Relaxed point defects in TeGeGa2 (I-42d)

Each is one defect in a periodic cell, named by the atoms that it adds and removes. Nearby atoms may have rearranged, and its site needn't be the most stable one. Unless it was free, the lattice is the bulk crystal's, which may come from another functional.

One interstitial Ge atom (Ga24Ge13Te12, charge -2), loosely relaxed in r2SCAN+rVV10:
49
Lattice="2.9673 -8.9019 -5.9385 2.9673 8.9019 -5.9385 8.9019 -2.9673 5.9385" pbc="T T T"
Te 5.916 -2.991 -8.909
Ge 8.24 0.537 -8.608
Ge 6.518 2.288 -7.749
Ga 4.423 -4.71 -7.417
Ga 7.265 -1.285 -7.277
Ga 4.461 1.124 -7.3
Ge 11.726 -0.093 -6.156
Ge 6.073 -5.999 -6.13
Te 8.882 -3.027 -5.951
Te 3.009 2.961 -5.896
Ge 5.79 -0.187 -5.702
Te 9.2 2.915 -5.623
Ga 4.706 -7.589 -4.913
Ga 10.62 -1.468 -4.501
Ga 7.25 1.378 -4.46
Ga 4.783 4.482 -4.455
Ga 7.056 -4.539 -4.433
Ga 13.08 -4.474 -4.442
Ga 4.623 -1.693 -4.238
Te 3.312 -5.479 -4.105
Ge 6.06 2.946 -3.065
Te 8.899 -5.951 -3.004
Ge 11.911 -2.891 -3.017
Te 8.905 -0.1 -2.889
Te 2.955 -0.029 -2.923
Ge 12.034 2.82 -2.918
Ge 5.779 -3.244 -2.774
Ga 7.302 -7.641 -1.59
Ga 10.365 -4.076 -1.588
Ga 4.631 1.699 -1.598
Ga 10.362 -10.226 -1.547
Ga 10.428 1.693 -1.467
Ga 7.49 4.17 -1.516
Ga 1.695 -1.967 -1.438
Ga 7.306 -1.852 -1.426
Ga 4.46 -4.44 -1.02
Te 11.824 5.731 -0.175
Te 11.782 -5.807 -0.15
Ge 8.924 -2.96 0.021
Te 5.886 -0.041 0.029
Ge 8.92 2.928 0.001
Ge 3.164 -2.798 0.273
Ga 9.92 -7.428 1.207
Ga 7.653 1.428 1.442
Ga 10.154 -1.46 1.496
Ga 7.929 -4.453 1.689
Ga 4.044 -1.16 2.016
Te 5.988 -3.026 2.909
Ge 8.882 -0.013 2.977

One interstitial Ge atom (Ga24Ge13Te12, charge -4), relaxed in r2SCAN+rVV10:
49
Lattice="2.9673 -8.9019 -5.9385 2.9673 8.9019 -5.9385 8.9019 -2.9673 5.9385" pbc="T T T"
Te 5.973 -3.072 -8.85
Ge 8.873 -0.084 -8.825
Ga 4.461 -4.834 -7.417
Ga 4.417 1.251 -7.442
Ga 7.419 -1.361 -7.299
Te 8.918 -3.131 -6.015
Ge 5.848 -0.074 -6.04
Ge 5.974 -6.006 -5.923
Ge 11.796 -0.08 -5.896
Ge 6 5.923 -5.852
Te 3 8.804 -5.891
Te 8.872 2.951 -5.843
Te 3.413 2.743 -5.556
Ge 11.021 -5.164 -5.352
Ga 7.142 -4.442 -4.464
Ga 10.524 -1.617 -4.496
Ga 6.971 1.408 -4.502
Ga 4.76 -7.485 -4.424
Ga 13.126 -4.517 -4.385
Ga 4.585 -1.434 -4.431
Ga 4.965 4.464 -4.215
Te 8.805 -0.086 -3.171
Ge 5.823 -2.989 -3.051
Te 2.991 -5.955 -2.981
Ge 11.896 -2.934 -2.983
Te 2.858 -0.004 -2.954
Te 8.918 5.861 -2.956
Te 8.734 -5.939 -2.85
Ge 6.07 2.884 -2.794
Ga 10.084 1.991 -2.005
Ga 8.175 3.42 -1.787
Ga 10.371 -4.168 -1.556
Ga 7.358 -1.787 -1.629
Ga 1.573 -1.825 -1.482
Ga 4.457 1.623 -1.487
Ga 10.337 -10.225 -1.391
Ga 7.339 -7.691 -1.398
Ga 4.474 -4.216 -1.437
Te 11.859 -5.974 -0.078
Ge 8.917 -2.856 -0.133
Te 6.033 -0.013 0.025
Ge 10.218 1.605 0.347
Ga 9.657 -0.776 0.876
Ga 10.136 -7.462 1.423
Ga 7.803 -4.313 1.43
Ga 4.27 -1.45 1.511
Ga 7.816 1.505 1.594
Ge 8.997 -5.895 2.851
Ge 8.855 -0.146 3.084

One interstitial Ge atom (Ga24Ge13Te12, charge +1, atomic moments summing to 0.6 μB), loosely relaxed in r2SCAN+rVV10:
49
Lattice="2.9673 -8.9019 -5.9385 2.9673 8.9019 -5.9385 8.9019 -2.9673 5.9385" pbc="T T T"
Te 5.902 3 -8.903
Te 5.951 -2.943 -8.794
Ga 4.438 -4.695 -7.375
Ga 7.483 -1.165 -7.389
Ga 4.474 1.213 -7.44
Ge 5.943 0.013 -5.952
Ge 5.957 -5.878 -5.92
Te 8.914 -2.946 -5.947
Te 2.989 2.943 -5.947
Ge 2.941 6.029 -5.872
Ga 4.732 -1.469 -4.472
Ga 10.633 -1.448 -4.494
Ga 7.162 1.509 -4.482
Ga 4.716 -7.329 -4.425
Ga 7.161 -4.393 -4.434
Ga 13.052 -4.345 -4.416
Ga 4.81 4.473 -4.37
Ge 5.931 -8.821 -2.963
Te 8.898 -5.887 -2.977
Ge 5.904 -2.944 -2.955
Ge 11.804 -2.895 -2.951
Te 8.844 -0.038 -3.027
Te 3.046 0.128 -3.041
Ge 6.047 2.984 -2.929
Ga 1.573 -1.525 -1.602
Ga 10.302 1.693 -1.601
Ga 10.36 -9.932 -1.507
Ga 7.394 -7.581 -1.475
Ga 4.405 -4.172 -1.488
Ga 10.371 -4.181 -1.474
Ga 7.384 -1.731 -1.468
Ga 7.495 4.325 -1.517
Ga 4.497 1.83 -1.449
Te 11.836 -11.649 -0.052
Ge 8.858 -8.802 0.007
Te 5.904 -5.863 0.008
Te 11.855 -5.902 0.013
Ge 2.955 -2.856 -0.021
Ge 8.908 -2.925 -0.013
Te 5.944 0.055 -0.005
Ge 8.904 2.996 -0.04
Ga 10.113 -7.367 1.51
Ga 7.643 -4.361 1.49
Ga 4.184 -1.376 1.491
Ga 10.108 -1.432 1.471
Ga 7.678 1.548 1.493
Ge 8.925 0.082 2.942
Ge 8.886 -5.851 2.966
Te 5.944 -2.836 2.957

One interstitial Ge atom (Ga24Ge13Te12, charge -1, atomic moments summing to 0.6 μB), loosely relaxed in r2SCAN+rVV10:
49
Lattice="2.9673 -8.9019 -5.9385 2.9673 8.9019 -5.9385 8.9019 -2.9673 5.9385" pbc="T T T"
Te 5.912 -2.99 -8.906
Ge 8.567 0.217 -8.784
Ge 6.617 2.153 -7.887
Ga 4.419 -4.692 -7.378
Ga 4.496 1.081 -7.354
Ga 7.303 -1.282 -7.298
Ge 6.051 -5.967 -6.064
Ge 11.763 -0.051 -6.088
Te 8.884 -3.019 -5.92
Te 3.03 2.935 -5.933
Ge 6.056 5.892 -5.819
Ge 5.818 -0.183 -5.727
Te 9.181 2.883 -5.621
Ga 4.672 -7.516 -4.789
Ga 10.624 -1.451 -4.485
Ga 7.096 -4.508 -4.417
Ga 13.053 -4.486 -4.433
Ga 7.218 1.382 -4.443
Ga 4.72 4.436 -4.421
Ga 4.641 -1.682 -4.254
Te 3.287 -5.352 -4.096
Te 8.899 -5.932 -2.969
Ge 11.883 -2.904 -3.016
Ge 6.02 2.934 -3.027
Te 8.894 -0.084 -2.884
Te 2.968 -0.026 -2.916
Ge 11.942 2.928 -2.9
Te 8.874 5.949 -2.948
Ge 5.835 -3.195 -2.786
Ga 10.331 -4.047 -1.567
Ga 10.392 -10.175 -1.487
Ga 7.346 -7.633 -1.544
Ga 1.645 -1.898 -1.455
Ga 4.581 1.711 -1.544
Ga 10.415 1.693 -1.452
Ga 7.443 4.155 -1.479
Ga 7.334 -1.82 -1.418
Ga 4.543 -4.537 -1.165
Te 11.776 -5.763 -0.144
Te 11.828 5.772 -0.1
Ge 8.906 -2.928 0.046
Ge 8.904 2.915 0.012
Te 5.882 -0.028 0.063
Ga 9.874 -7.323 1.248
Ga 10.166 -1.45 1.505
Ga 7.657 1.445 1.5
Ga 7.82 -4.37 1.684
Ga 4.047 -1.381 1.674
Ge 8.907 -0.006 3.001

One interstitial Ge atom (Ga24Ge13Te12, charge -3, atomic moments summing to 0.5 μB), loosely relaxed in r2SCAN+rVV10:
49
Lattice="2.9673 -8.9019 -5.9385 2.9673 8.9019 -5.9385 8.9019 -2.9673 5.9385" pbc="T T T"
Te 5.929 2.927 -8.888
Te 6.038 -3.066 -8.763
Ge 8.86 -0.064 -8.836
Ga 4.356 1.081 -7.535
Ga 4.451 -4.786 -7.386
Ga 7.397 -1.264 -7.29
Te 8.82 -3.04 -5.966
Ge 5.843 -0.009 -5.993
Ge 5.93 -5.976 -5.881
Ge 11.821 -0.08 -5.935
Te 8.85 2.962 -5.859
Ge 5.935 5.902 -5.878
Te 2.975 8.817 -5.932
Te 3.175 2.818 -5.82
Ge 10.852 -5.013 -5.305
Ga 13.256 -4.794 -4.576
Ga 10.577 -1.637 -4.517
Ga 7.041 1.416 -4.452
Ga 4.721 -7.479 -4.413
Ga 7.126 -4.447 -4.401
Ga 4.693 -1.492 -4.437
Ga 4.823 4.384 -4.321
Ge 11.886 -3.206 -3.17
Te 8.916 -0.03 -3.103
Ge 5.922 -2.958 -2.94
Te 2.979 -0.028 -2.902
Ge 6.045 2.938 -2.852
Te 8.734 -5.994 -2.848
Ga 10.011 2.198 -2.011
Ga 8.092 3.623 -1.785
Ga 10.371 -4.238 -1.563
Ga 10.385 -10.17 -1.47
Ga 1.502 -1.817 -1.485
Ga 7.454 -1.68 -1.537
Ga 7.324 -7.695 -1.389
Ga 4.454 -4.199 -1.445
Ga 4.484 1.754 -1.44
Ge 8.993 -2.865 -0.105
Te 11.863 -5.975 -0.021
Te 5.968 0 0.023
Ge 10.057 1.767 0.346
Ga 10.127 -7.492 1.446
Ga 7.779 -4.337 1.367
Ga 7.811 1.497 1.442
Ga 4.197 -1.474 1.507
Ga 10.201 -1.47 1.505
Ge 8.984 -5.873 2.814
Te 5.979 -2.968 2.906
Ge 8.892 -0.04 2.996

One interstitial Ga atom (Ga25Ge12Te12, charge +3), relaxed in r2SCAN+rVV10:
49
Lattice="2.9673 -8.9019 -5.9385 2.9673 8.9019 -5.9385 8.9019 -2.9673 5.9385" pbc="T T T"
Te 5.99 -2.942 -8.861
Ga 4.667 1.069 -7.581
Ga 4.393 -4.646 -7.321
Ga 7.609 -1.195 -7.318
Te 3.067 2.847 -6.01
Ge 5.926 -5.93 -5.943
Te 8.989 -3.026 -5.916
Ge 6.003 -0.058 -5.923
Te 3.003 8.865 -5.908
Ga 7.083 -4.371 -4.48
Ga 10.699 -1.452 -4.477
Ga 7.222 1.465 -4.482
Ga 4.812 4.423 -4.468
Ga 4.722 -7.4 -4.422
Ga 13.07 -4.419 -4.446
Ga 4.651 -1.416 -4.425
Ge 5.979 -8.876 -2.974
Te 3.002 -5.912 -2.974
Te 8.809 -5.822 -2.96
Ge 11.851 -2.953 -2.97
Ge 5.881 -2.908 -2.98
Te 8.909 -0.041 -3.001
Te 2.922 0.06 -2.952
Ge 5.957 2.878 -2.978
Ga 10.416 1.658 -1.56
Ga 7.427 4.225 -1.581
Ga 7.452 -7.643 -1.497
Ga 4.483 -4.197 -1.47
Ga 10.375 -4.151 -1.469
Ga 1.511 -1.746 -1.473
Ga 7.386 -1.725 -1.513
Ga 4.434 1.743 -1.467
Ga 10.382 -10.236 -1.373
Ge 8.949 -8.835 -0.015
Te 5.955 -5.942 -0.007
Te 11.84 -5.862 0.029
Ge 2.999 -2.964 -0.016
Ge 8.83 -2.97 -0.031
Te 5.866 -0.029 -0.029
Ge 8.86 2.883 0.01
Ga 10.158 -7.399 1.512
Ga 7.666 -4.476 1.484
Ga 4.172 -1.493 1.503
Ga 10.071 -1.519 1.46
Ga 10.291 1.417 1.465
Ga 7.397 1.519 1.506
Ge 8.929 -5.905 2.971
Te 5.967 -2.954 2.954
Ge 8.767 0.09 2.994

One interstitial Ga atom (Ga25Ge12Te12, charge +1), relaxed in r2SCAN+rVV10:
49
Lattice="2.9673 -8.9019 -5.9385 2.9673 8.9019 -5.9385 8.9019 -2.9673 5.9385" pbc="T T T"
Te 5.937 -0.007 -11.858
Te 5.937 -2.937 -8.907
Ga 4.516 -4.667 -7.414
Ga 7.397 -1.179 -7.428
Ga 4.446 1.242 -7.422
Ge 5.959 -5.95 -5.931
Ga 8.92 -5.94 -5.871
Te 2.977 -2.992 -5.938
Te 8.903 -2.905 -5.942
Ge 5.913 0.015 -5.941
Te 8.894 2.966 -5.933
Ge 5.924 5.927 -5.933
Ga 4.696 -1.489 -4.478
Ga 7.152 1.475 -4.46
Ga 4.678 4.458 -4.455
Ga 4.702 -7.418 -4.438
Ga 7.087 -4.396 -4.365
Ga 13.089 -4.428 -4.441
Ga 10.662 -1.461 -4.435
Ge 5.939 -8.894 -2.971
Te 2.966 -5.931 -2.97
Ge 11.876 -2.952 -2.966
Te 2.898 -0.094 -3.015
Te 8.872 -0.022 -2.976
Ge 11.831 2.939 -2.959
Ge 5.925 2.972 -2.996
Te 8.933 -5.928 -2.875
Ge 5.858 -2.918 -2.919
Ga 4.351 1.654 -1.616
Ga 7.519 4.299 -1.63
Ga 7.405 -7.698 -1.459
Ga 4.422 -4.215 -1.46
Ga 1.432 -1.79 -1.454
Ga 7.433 -1.776 -1.484
Ga 10.345 1.697 -1.494
Ga 10.43 -10.103 -1.445
Ga 10.44 -4.172 -1.448
Ge 8.917 -8.892 0.006
Ge 8.904 -2.99 -0.005
Te 5.948 -0.051 0.006
Te 11.849 -0.004 0.002
Ge 8.904 3.004 -0.02
Ga 10.122 -7.417 1.503
Ga 7.69 -4.471 1.475
Ga 4.167 -1.476 1.476
Ga 10.128 -1.512 1.472
Ga 7.796 1.442 1.574
Te 6.01 -2.875 2.902
Ge 9.014 -0.045 3.026

One interstitial Ga atom (Ga25Ge12Te12, charge +2, atomic moments summing to 0.6 μB), relaxed in r2SCAN+rVV10:
49
Lattice="2.9673 -8.9019 -5.9385 2.9673 8.9019 -5.9385 8.9019 -2.9673 5.9385" pbc="T T T"
Te 6.007 -2.914 -8.842
Ga 4.618 1.102 -7.542
Ga 4.41 -4.677 -7.342
Ga 7.57 -1.169 -7.33
Te 3.061 2.854 -6.011
Ge 5.937 -5.931 -5.941
Te 8.958 -2.989 -5.92
Ge 5.983 -0.03 -5.918
Ga 7.116 -4.396 -4.475
Ga 13.09 -4.409 -4.458
Ga 10.68 -1.458 -4.458
Ga 7.196 1.479 -4.463
Ga 4.787 4.443 -4.463
Ga 4.723 -7.396 -4.432
Ga 4.68 -1.455 -4.442
Ge 5.975 -8.871 -2.977
Te 2.998 -5.92 -2.974
Te 8.846 -5.853 -2.96
Ge 11.863 -2.957 -2.976
Ge 5.909 -2.933 -2.978
Te 2.95 0.02 -2.956
Te 8.902 -0.023 -2.987
Ge 5.942 2.915 -2.976
Ga 7.391 4.239 -1.552
Ga 7.448 -7.649 -1.493
Ga 4.479 -4.195 -1.473
Ga 10.39 -4.164 -1.477
Ga 1.499 -1.749 -1.478
Ga 7.406 -1.737 -1.503
Ga 4.438 1.747 -1.479
Ga 10.395 1.692 -1.548
Ga 10.346 -10.217 -1.398
Ge 8.922 -8.856 0
Te 5.945 -5.944 -0.003
Te 11.843 -5.893 0.02
Ge 2.993 -2.96 -0.016
Ge 8.862 -2.978 -0.024
Te 0.029 -0.014 0.015
Te 5.885 -0.026 -0.031
Ge 8.854 2.943 -0.014
Ga 10.146 -7.411 1.507
Ga 7.668 -4.471 1.479
Ga 4.176 -1.485 1.493
Ga 10.097 -1.546 1.484
Ga 10.291 1.435 1.462
Ga 7.462 1.499 1.497
Ge 8.918 -5.915 2.968
Te 5.944 -2.966 2.95
Ge 8.804 0.015 2.993

Te in place of one Ge atom (Ga24Ge11Te13, charge +2), relaxed in r2SCAN+rVV10:
48
Lattice="2.9673 -8.9019 -5.9385 2.9673 8.9019 -5.9385 8.9019 -2.9673 5.9385" pbc="T T T"
Te 5.91 -3.003 -8.931
Ga 7.574 -1.402 -7.593
Ga 4.292 1.387 -7.597
Ga 4.451 -4.746 -7.42
Ge 5.932 -5.95 -5.942
Te 8.903 -3 -5.919
Te 5.938 0.001 -5.934
Ga 4.682 -7.423 -4.474
Ga 7.15 -4.489 -4.451
Ga 13.112 -4.455 -4.492
Ga 10.659 -1.484 -4.482
Ga 4.731 4.459 -4.474
Ga 4.528 -1.648 -4.284
Ga 7.334 1.639 -4.278
Ge 5.975 -8.846 -3.004
Te 2.984 -5.902 -2.989
Te 8.902 -5.938 -2.976
Ge 11.829 -3.032 -3.014
Te 2.935 0.015 -2.959
Te 8.932 -0.034 -2.952
Te 8.896 5.939 -2.967
Ge 5.986 -3.008 -2.932
Ge 5.884 3 -2.924
Ga 10.392 -10.139 -1.493
Ga 7.45 -7.68 -1.473
Ga 4.445 -4.185 -1.452
Ga 10.348 -4.195 -1.48
Ga 1.469 -1.751 -1.473
Ga 4.449 1.706 -1.455
Ga 10.394 1.756 -1.486
Ga 7.442 4.195 -1.485
Ga 7.408 -1.719 -1.449
Ge 8.927 -8.908 -0.011
Te 11.846 -5.952 -0.035
Te 5.959 -5.928 -0.009
Ge 8.89 -2.967 -0.002
Ge 2.973 -2.941 0.002
Te 5.939 0.004 0.011
Te 11.858 0.011 0.017
Ge 8.906 2.96 -0.007
Ga 10.104 -7.406 1.48
Ga 7.677 -4.432 1.51
Ga 4.21 -1.482 1.488
Ga 10.097 -1.482 1.477
Ga 7.683 1.492 1.488
Ge 8.903 -5.927 2.964
Ge 8.896 0.003 2.961
Te 8.901 -2.972 5.932

Te in place of one Ga atom (Ga23Ge12Te13, charge +1), relaxed in r2SCAN+rVV10:
48
Lattice="2.9673 -8.9019 -5.9385 2.9673 8.9019 -5.9385 8.9019 -2.9673 5.9385" pbc="T T T"
Te 5.922 -2.982 -8.898
Te 5.733 3.355 -8.594
Ga 4.442 -4.739 -7.4
Ga 7.404 -1.223 -7.433
Ga 4.45 1.3 -7.416
Ge 6.056 -5.927 -5.973
Ge 11.902 -0.08 -5.965
Ge 5.941 0.039 -5.972
Te 2.984 -2.987 -5.928
Te 8.87 -2.971 -5.937
Te 4.399 -7.438 -4.467
Ga 4.745 -1.471 -4.484
Ga 10.629 -1.488 -4.453
Ga 7.158 1.49 -4.454
Ga 4.693 4.459 -4.452
Ga 7.18 -4.461 -4.37
Ga 13.055 -4.491 -4.446
Ge 5.957 -2.928 -2.963
Ge 11.91 -2.931 -2.981
Te 2.992 -0.02 -3.003
Te 8.92 0.026 -2.986
Ge 5.919 2.971 -2.982
Te 8.801 5.942 -3.013
Ge 6.042 -8.888 -2.904
Te 8.953 -5.918 -2.949
Ga 1.605 -1.926 -1.659
Ga 10.368 -10.215 -1.54
Ga 10.452 -4.174 -1.469
Ga 7.494 -1.739 -1.518
Ga 4.504 1.65 -1.507
Ga 10.38 1.765 -1.485
Ga 7.382 4.185 -1.473
Ga 7.486 -7.599 -1.418
Ga 4.571 -4.066 -1.33
Te 11.71 5.558 -0.343
Te 5.97 -5.919 0.041
Ge 8.949 -2.946 -0.012
Te 5.979 -0.027 -0.007
Te 11.84 0.026 0.016
Ge 8.861 2.945 -0.005
Ge 2.98 -2.922 0.058
Ga 10.067 -7.417 1.413
Ga 4.184 -1.391 1.437
Ga 7.667 -4.361 1.498
Ga 10.141 -1.473 1.491
Ga 7.69 1.453 1.505
Ge 8.847 -5.944 2.887
Ge 8.908 -0.036 2.986

Te in place of one Ga atom (Ga23Ge12Te13, charge +2, atomic moments summing to 0.6 μB), relaxed in r2SCAN+rVV10:
48
Lattice="2.9673 -8.9019 -5.9385 2.9673 8.9019 -5.9385 8.9019 -2.9673 5.9385" pbc="T T T"
Te 5.931 -2.978 -8.906
Te 5.761 3.257 -8.66
Ga 4.436 -4.718 -7.423
Ga 7.386 -1.23 -7.416
Ga 4.419 1.249 -7.392
Ge 6.09 -5.875 -6.022
Ge 11.868 -0.051 -5.951
Ge 5.937 0.031 -5.954
Te 2.989 -2.983 -5.933
Te 8.875 -2.965 -5.943
Te 8.917 2.974 -5.904
Ge 5.927 5.933 -5.907
Te 4.526 -7.424 -4.472
Ga 4.731 -1.477 -4.477
Ga 13.043 -4.497 -4.423
Ga 7.192 -4.438 -4.37
Ga 10.611 -1.482 -4.447
Ga 7.149 1.484 -4.442
Ga 4.683 4.438 -4.446
Te 8.948 -5.909 -2.959
Ge 5.956 -2.921 -2.965
Ge 11.885 -2.934 -2.985
Te 2.977 -0.023 -3.003
Te 8.91 0.026 -2.978
Ge 5.92 2.971 -2.974
Ge 11.799 2.974 -3.007
Te 8.826 5.933 -2.997
Ge 6.069 -8.952 -2.888
Ga 1.582 -1.869 -1.612
Ga 10.351 -10.157 -1.543
Ga 10.445 -4.183 -1.467
Ga 7.493 -1.744 -1.51
Ga 4.512 1.624 -1.517
Ga 10.367 1.748 -1.476
Ga 7.381 4.191 -1.473
Ga 7.485 -7.573 -1.434
Ga 4.569 -4.101 -1.372
Te 11.724 5.654 -0.263
Ge 8.947 -2.961 -0.014
Te 5.99 -0.024 -0.007
Te 11.841 0.021 0.008
Ge 8.868 2.96 -0.015
Ga 10.062 -7.371 1.42
Ga 4.216 -1.449 1.408
Ga 7.667 -4.383 1.481
Ga 10.128 -1.479 1.484
Ga 7.692 1.478 1.505
Ge 8.91 -0.019 2.969

Ga in place of one Te atom (Ga25Ge12Te11, charge -1, atomic moments summing to 1.2 μB), relaxed in r2SCAN+rVV10:
48
Lattice="2.9673 -8.9019 -5.9385 2.9673 8.9019 -5.9385 8.9019 -2.9673 5.9385" pbc="T T T"
Te 5.917 -2.977 -8.898
Te 5.918 2.944 -8.922
Ga 4.46 -4.731 -7.432
Ga 7.427 -1.254 -7.435
Ga 4.414 1.211 -7.437
Ge 5.939 0.002 -5.972
Ge 5.88 -5.999 -5.918
Te 2.967 -2.979 -5.939
Te 8.885 -2.988 -5.926
Ga 4.571 -7.558 -4.537
Ga 13.293 -4.291 -4.527
Ga 4.705 -1.467 -4.473
Ga 7.146 1.484 -4.467
Ga 7.124 -4.484 -4.444
Ga 10.662 -1.496 -4.435
Ga 4.706 4.476 -4.448
Ge 5.917 -8.911 -3.004
Te 8.892 -5.945 -2.967
Ge 5.916 -2.958 -2.978
Ge 11.868 -3.035 -2.989
Te 2.969 0.011 -2.986
Te 8.905 0.009 -2.971
Ge 5.945 2.982 -2.972
Ga 7.431 -7.726 -1.504
Ga 4.397 -4.172 -1.51
Ga 10.374 -4.193 -1.46
Ga 7.42 -1.74 -1.485
Ga 4.44 1.755 -1.49
Ga 10.382 1.776 -1.474
Ga 7.452 4.202 -1.488
Ga 10.567 -10.272 -1.409
Ga 1.356 -1.568 -1.428
Ge 8.96 -8.96 -0.019
Te 5.922 -5.935 -0.026
Ge 8.896 -2.958 0.015
Ge 2.895 -2.918 -0.041
Te 5.942 0.015 -0.012
Te 11.865 0.006 -0.003
Ge 8.962 3.057 0.031
Ga 11.848 5.909 -0.009
Ga 10.118 -7.434 1.489
Ga 7.657 -4.457 1.489
Ga 4.186 -1.502 1.469
Ga 10.115 -1.453 1.497
Ga 7.713 1.528 1.463
Ge 8.923 -5.911 2.982
Te 5.939 -2.942 2.973
Ge 8.865 0.019 2.975

Ga in place of one Te atom (Ga25Ge12Te11, charge +2, atomic moments summing to 0.6 μB), relaxed in r2SCAN+rVV10:
48
Lattice="2.9673 -8.9019 -5.9385 2.9673 8.9019 -5.9385 8.9019 -2.9673 5.9385" pbc="T T T"
Te 5.917 -2.994 -8.874
Ge 8.882 -0.092 -8.91
Te 5.902 2.933 -8.903
Ga 4.424 -4.739 -7.417
Ga 7.41 -1.286 -7.383
Ga 4.42 1.225 -7.391
Ge 5.862 -6.022 -5.952
Ge 5.944 0.012 -5.954
Te 8.858 -3.022 -5.912
Ga 14.722 -2.938 -5.915
Ge 11.897 -0.081 -5.921
Te 2.985 2.994 -5.94
Ge 5.86 6.006 -5.92
Ga 4.698 -1.473 -4.492
Ga 7.146 1.495 -4.459
Ga 4.682 -7.465 -4.399
Ga 7.096 -4.509 -4.414
Ga 13.219 -4.398 -4.427
Ga 10.598 -1.513 -4.438
Ga 4.702 4.477 -4.422
Te 8.884 -5.973 -2.984
Ge 11.868 -2.965 -2.975
Ge 5.887 -2.949 -2.986
Te 2.962 0.028 -2.992
Te 8.91 0.014 -2.987
Ge 5.953 2.989 -2.964
Ga 1.463 -1.703 -1.581
Ga 10.472 -10.181 -1.543
Ga 7.406 -7.701 -1.522
Ga 10.399 -4.259 -1.495
Ga 4.397 -4.159 -1.518
Ga 7.446 -1.754 -1.533
Ga 4.458 1.748 -1.493
Ga 10.398 1.732 -1.494
Ga 7.447 4.231 -1.493
Te 11.866 -5.963 -0.003
Te 5.906 -5.931 -0.03
Ge 8.936 -2.948 -0.043
Te 5.971 0.006 -0.043
Ge 8.975 3.041 -0.026
Ga 7.678 -4.453 1.401
Ga 4.245 -1.458 1.44
Ga 10.142 -1.454 1.44
Ga 7.691 1.53 1.436
Ga 10.152 -7.453 1.471
Ge 8.865 -5.929 2.928
Te 5.95 -2.952 2.931
Ge 8.905 0.025 2.926

Ge in place of one Te atom (Ga64Ge33Te31, charge -2), relaxed in r2SCAN+rVV10:
128
Lattice="11.8692 11.8692 0 -11.8692 11.8692 0 0 11.8692 11.8771" pbc="T T T"
Te 0.004 5.924 0
Ge 2.969 8.905 0.001
Te -5.943 11.869 0
Te 0.003 11.869 -0.001
Ge -2.971 14.844 0.003
Te -5.932 17.803 0.007
Ge -2.935 20.834 0.04
Ge -8.94 14.787 0.052
Ga -10.29 13.179 1.321
Ga -1.561 22.42 1.31
Ga -1.75 4.416 1.486
Ga -4.19 7.413 1.484
Ga 1.741 7.413 1.477
Ga -7.715 10.376 1.488
Ga -1.748 10.385 1.489
Ga 4.202 10.393 1.479
Ga -4.199 13.351 1.479
Ga 1.751 13.36 1.486
Ga 7.732 13.366 1.477
Ga -7.699 16.305 1.473
Ga -1.736 16.335 1.476
Ga 4.199 16.324 1.487
Ga -4.165 19.314 1.467
Ga 1.762 19.324 1.49
Ge -8.919 11.924 2.922
Te -11.849 14.816 2.944
Ge -2.925 23.687 2.909
Ge -2.959 5.927 2.958
Ge 2.969 5.934 2.969
Te -5.936 8.898 2.967
Te -0.001 8.901 2.973
Te 5.937 8.902 2.969
Ge -2.966 11.876 2.971
Ge 2.972 11.871 2.97
Te -5.936 14.84 2.972
Te -0.002 14.837 2.972
Te 5.942 14.827 2.96
Ge -2.955 17.823 2.964
Ge 2.97 17.812 2.961
Te -0.008 20.792 2.951
Ga -7.428 13.077 4.439
Ga -10.407 16.57 4.436
Ga -4.441 16.592 4.447
Ga -1.457 19.049 4.437
Ga -4.431 22.546 4.431
Ga 1.503 22.527 4.418
Ga -1.488 24.953 4.409
Ga -1.487 7.147 4.452
Ga -4.452 10.643 4.457
Ga 1.48 10.661 4.468
Ga -1.48 13.087 4.466
Ga 4.456 13.098 4.454
Ga 1.492 16.591 4.457
Ga 7.42 16.581 4.451
Ga -7.422 19.034 4.451
Ga 4.454 19.023 4.454
Ge 0.005 5.942 5.939
Te -2.958 8.896 5.938
Ge -5.937 11.879 5.937
Ge 5.936 11.866 5.934
Te -8.898 14.836 5.933
Te -2.964 14.838 5.941
Te 2.965 14.83 5.942
Ge -5.934 17.813 5.936
Ge -0.007 17.807 5.94
Ge 5.935 17.803 5.938
Te -8.9 20.772 5.944
Te -2.964 20.772 5.932
Te 2.971 20.769 5.936
Ge 0.002 23.745 5.911
Te -2.959 26.693 5.93
Ge -0.003 11.877 5.965
Ga -4.695 13.337 7.438
Ga -7.156 16.322 7.422
Ga -1.202 16.31 7.438
Ga 4.713 16.32 7.423
Ga -10.668 19.307 7.442
Ga -4.712 19.3 7.427
Ga 1.23 19.283 7.424
Ga 7.157 19.287 7.422
Ga 4.72 22.25 7.419
Ga -7.174 22.285 7.44
Ga -1.212 22.262 7.406
Ga -4.718 25.228 7.42
Ga 1.215 25.222 7.411
Ga -1.227 28.194 7.416
Ga -1.214 10.376 7.457
Ga 1.214 13.368 7.466
Te -2.955 11.876 8.923
Ge -5.925 14.841 8.905
Te -8.901 17.807 8.905
Te -2.971 17.803 8.905
Te 2.958 17.79 8.918
Te 8.901 17.803 8.909
Ge -5.942 20.784 8.909
Ge 0.001 20.774 8.903
Ge 5.942 20.774 8.912
Te -8.927 23.722 8.932
Te -2.968 23.736 8.903
Te 2.966 23.737 8.903
Ge -5.939 26.704 8.914
Ge 0.007 26.714 8.904
Ge -0.057 14.812 8.96
Ge -11.816 20.809 8.957
Ga -4.432 16.042 10.403
Ga 1.489 16.009 10.4
Ga -1.478 19.543 10.395
Ga 4.453 19.544 10.389
Ga -7.441 19.578 10.406
Ga -4.459 22.002 10.4
Ga 1.487 21.99 10.389
Ga 7.446 21.984 10.386
Ga -7.456 25.5 10.387
Ga -1.486 25.493 10.387
Ga 4.46 25.484 10.395
Ga -4.457 27.932 10.391
Ga 1.479 27.944 10.397
Ga -1.5 31.467 10.385
Ga -1.32 13.438 10.556
Ga -10.554 22.167 10.56
Ge -2.913 14.809 11.823
Ge -8.956 20.817 11.836
Ge 0.008 11.88 11.874
Te -5.93 17.804 11.867
Ge -2.97 20.773 11.875
Te 5.949 23.74 11.873
Ge 2.968 26.715 11.873
Te 0.004 29.69 11.874
